Relaxed surfaces of SiBeNa2O4 (I-4)

Miller indices refer to the conventional cell with roughly a = 4.8 Å, c = 7.1 Å. A slab's termination, or an adsorbate's site, needn't be the most stable one. Unless it was free, the lattice is the bulk crystal's, which may come from another functional.

A (100) slab (5 Be, 10 Na, 20 O and 5 Si atoms), relaxed in r2SCAN:
40
Lattice="4.8623 0 0 0 7.1064 0 0 0 26.9476" pbc="T T F"
Na 2.595 6.339 7.027
O 0.416 5.897 7.429
O 3.798 0.939 7.948
Si 0.089 7.023 8.532
Na 4.81 3.958 8.636
Be 2.731 1.511 8.887
O 1.371 0.833 9.016
O 3.134 2.656 9.831
O 4.353 6.367 9.903
O 1.222 4.422 10.408
Na 2.418 6.663 10.945
Na 0.067 1.584 10.976
Si 2.433 3.543 11.034
Be 0.03 5.333 11.07
O 3.613 4.483 11.659
O 1.805 2.624 12.228
O 0.682 6.162 12.309
O 3.669 0.86 12.801
Be 2.431 1.714 13.474
Na 0 3.45 13.474
Na 2.431 5.26 13.474
Si 0 7.077 13.474
O 1.193 0.86 14.146
O 4.18 6.162 14.639
O 3.057 2.624 14.72
O 1.25 4.483 15.289
Si 2.429 3.543 15.914
Be 4.832 5.333 15.878
Na 4.796 1.584 15.972
Na 2.444 6.663 16.002
O 3.64 4.422 16.539
O 0.509 6.367 17.045
O 1.728 2.656 17.117
O 3.491 0.833 17.931
Be 2.131 1.511 18.061
Na 0.052 3.958 18.312
Si 4.773 7.023 18.415
O 1.064 0.939 19
O 4.446 5.897 19.518
Na 2.267 6.339 19.921

A (100) slab (5 Be, 10 Na, 20 O and 5 Si atoms), relaxed in r2SCAN with the first 16 atoms held:
40
Lattice="4.8623 0 0 0 7.1064 0 0 0 26.4255" pbc="T T F"
Si 0 0 11.071
Be 2.431 1.777 11.071
Na 0 3.553 11.071
Na 2.431 5.33 11.071
O 1.202 0.895 11.722
O 3.082 2.658 12.3
O 4.211 6.211 12.272
O 1.23 4.448 12.851
Na 2.431 0 13.502
Na 0 1.777 13.502
Si 2.431 3.553 13.502
Be 0 5.33 13.502
O 3.633 4.448 14.153
O 1.78 2.658 14.703
O 0.651 6.211 14.731
O 3.661 0.895 15.282
Na 0.189 1.869 7.447
O 2.838 2.081 7.652
O 1.001 3.959 7.834
Be 4.831 4.916 8.334
Si 2.341 3.324 8.533
O 0.375 6.492 8.486
Na 2.738 7.064 8.479
O 3.414 4.574 8.792
O 0.669 6.084 9.897
O 1.874 2.855 10.031
O 3.632 0.808 10.434
Be 2.408 1.788 15.933
Na 2.395 5.107 15.943
Si 4.862 7.104 15.924
Na 0.029 3.108 16.066
O 1.187 0.895 16.572
O 2.938 2.822 17.103
O 4.174 6.185 17.111
O 1.278 4.661 17.977
Be 4.683 5.108 18.085
Na 2.369 7.089 18.256
Si 2.4 3.506 18.506
O 3.675 4.451 19.041
Na 0.03 2.873 20.03

A (112) slab (5 Be, 10 Na, 20 O and 5 Si atoms), relaxed in r2SCAN with the first 16 atoms held:
40
Lattice="4.9443 0 0 0 6.8763 0 0 0 27.1693" pbc="T T F"
O 4.839 6.487 12.347
O 2.344 2.128 12.352
O 4.271 3.827 12.935
O 1.802 4.748 12.911
Na 2.716 0 13.254
Na 0.244 1.719 13.254
Si 2.716 3.438 13.254
Be 0.244 5.157 13.254
O 2.448 3.049 14.818
O 4.897 5.566 14.822
O 1.88 0.389 15.405
O 4.356 1.31 15.382
Si 0.325 0 15.724
Be 2.798 1.719 15.724
Na 0.325 3.438 15.724
Na 2.798 5.157 15.724
Na 0.112 2.279 6.893
O 2.31 2.151 7.368
O 4.165 3.871 8.068
O 1.699 4.79 8.089
Si 2.608 3.42 8.324
Na 2.628 0.117 8.442
Be 0.249 4.847 8.59
O 4.731 5.688 9.8
O 2.345 3.063 9.905
O 1.776 0.372 10.536
O 4.226 1.343 10.485
Si 0.204 0.058 10.795
Be 2.679 1.735 10.801
Na 0.235 3.338 10.815
Na 2.72 5.154 10.819
O 2.545 2.219 17.228
O 0.055 6.431 17.289
Be 0.486 5.053 17.834
O 1.994 4.766 17.907
O 4.457 3.905 18.029
Na 2.75 0.161 18.057
Si 2.895 3.402 18.277
O 2.707 2.877 19.777
Na 0.359 2.82 19.893

A (101) slab (6 Be, 12 Na, 24 O and 6 Si atoms), relaxed in r2SCAN with the first 18 atoms held:
48
Lattice="4.8623 0 0 0 8.6106 0 0 0 26.8586" pbc="T T F"
Na 0 0.187 11.423
Na 2.431 4.492 11.423
O 0.651 3.059 11.932
O 3.082 7.364 11.932
Na 2.431 1.653 12.426
Na 0 5.958 12.426
Si 0 3.119 13.429
O 3.661 4.226 13.397
Si 2.431 7.425 13.429
O 1.23 8.531 13.397
O 4.211 1.702 13.915
O 1.78 6.007 13.915
Be 0 0.28 14.433
Be 2.431 4.586 14.433
O 1.202 3.49 14.472
O 3.633 7.796 14.472
Na 2.431 1.747 15.436
Na 0 6.052 15.436
Na 4.699 3.32 7.77
O 0.353 5.594 7.872
Na 2.558 5.858 7.864
O 3.163 1.602 7.985
Na 4.852 0.165 8.38
Si 2.442 1.65 9.417
O 1.165 2.671 9.427
Si 4.861 5.856 9.43
O 3.733 7.055 9.444
O 1.798 0.214 9.956
O 4.213 4.522 10.103
Be 2.443 7.404 10.34
Be 4.826 3.051 10.429
O 1.263 6.279 10.395
O 3.572 2.02 10.581
O 3.059 4.607 16.038
O 0.616 0.407 16.069
Na 4.799 3.027 16.249
Na 2.358 7.391 16.389
Si 4.788 0.268 17.538
Si 2.438 4.593 17.538
O 3.55 1.366 17.613
O 1.256 5.704 17.626
O 4.188 7.4 17.803
O 1.731 3.158 17.932
Be 2.136 1.678 18.114
Be 4.699 5.995 18.142
O 3.71 4.854 18.542
O 1.025 0.769 18.635
Na 4.703 2.88 19.187

A (301) slab (7 Be, 14 Na, 28 O and 7 Si atoms), relaxed in r2SCAN with the first 24 atoms held:
56
Lattice="4.8623 0 0 -2.4311 10.9334 0 0 0 26.644" pbc="T T F"
O 3.633 3.652 11.195
Na 2.431 6.388 11.151
O 1.78 1.784 11.333
Na 0 8.12 11.546
O 1.23 10.87 11.505
Si 2.431 9.852 11.941
O 0.651 5.242 12.151
Be 2.431 0.651 12.336
Na 0 2.383 12.731
O -1.23 10.58 12.775
O 1.78 8.712 12.913
Na 2.431 4.115 13.126
O -1.202 6.865 13.085
Si 0 5.847 13.521
O 3.082 1.237 13.731
Be 2.431 7.58 13.916
Na 0 9.312 14.311
O 1.202 6.575 14.355
O -0.651 4.708 14.493
Na 0 0.11 14.706
O 1.23 2.86 14.665
Si 2.431 1.843 15.101
O -1.78 8.166 15.311
Be 0 3.575 15.496
Na 2.501 6.555 7.011
O 0.345 6.116 7.378
Na -0.303 4.029 8.254
O -1.241 8.008 8.317
Si -0.033 6.947 8.705
O 3.026 2.205 9.007
O 1.177 7.848 9.394
Be 2.59 8.419 9.356
Na -0.025 10.728 9.626
O 1.169 3.908 9.94
O -0.599 5.95 9.868
Na -0.068 1.576 10.137
Si 2.417 2.935 10.327
O -1.77 9.285 10.533
Be 0.008 4.696 10.807
O 3.65 2.541 15.891
O 1.774 0.661 16.028
Na 2.506 4.907 16.02
O 1.204 9.76 16.303
Na -0.068 6.915 16.511
Si 2.428 8.722 16.718
Be -0.177 10.296 16.752
O 0.576 4.203 16.85
O -1.253 9.525 17.478
Na 0.088 1.697 17.579
O 1.849 7.488 17.572
O 3.605 5.591 18.065
Si 0.009 4.584 18.349
Be 2.252 6.247 18.384
O 1.202 5.405 19.106
O -0.351 3.251 19.177
Na 2.387 3.639 19.814
